Relaxed crystal structures

Hf3Au4Sn4 (Cm), relaxed in r2SCAN:
{"group": "Cm", "cell": {"a": 15.072, "b": 4.546, "c": 7.828, "beta": 100.73}, "sites": [["Hf", "2a", 0.25, 0, 0.75], ["Hf", "2a", 0.5002, 0, 0.4948], ["Hf", "2a", 0.7496, 0, 0.2432], ["Au", "2a", 0.0661, 0, 0.6738], ["Au", "2a", 0.3129, 0, 0.4343], ["Au", "2a", 0.5655, 0, 0.1936], ["Au", "2a", 0.8042, 0, 0.9326], ["Sn", "2a", 0.8796, 0, 0.6361], ["Sn", "2a", 0.1235, 0, 0.3582], ["Sn", "2a", 0.3821, 0, 0.114], ["Sn", "2a", 0.6135, 0, 0.8773]]}

Hf3Au4Sn4 (Pmn21), relaxed in r2SCAN:
{"group": "Pmn2_1", "cell": {"a": 9.054, "b": 7.859, "c": 6.953}, "sites": [["Hf", "2a", 0, -0.0054, 0.5], ["Hf", "4b", 0.2514, 0.4963, 0.0225], ["Au", "2a", 0, 0.3379, 0.6664], ["Au", "2a", 0, 0.663, 0.1974], ["Au", "4b", 0.2471, 0.8365, 0.6773], ["Sn", "2a", 0, 0.3209, 0.266], ["Sn", "2a", 0, 0.6724, 0.8005], ["Sn", "4b", 0.2551, 0.836, 0.2827]]}
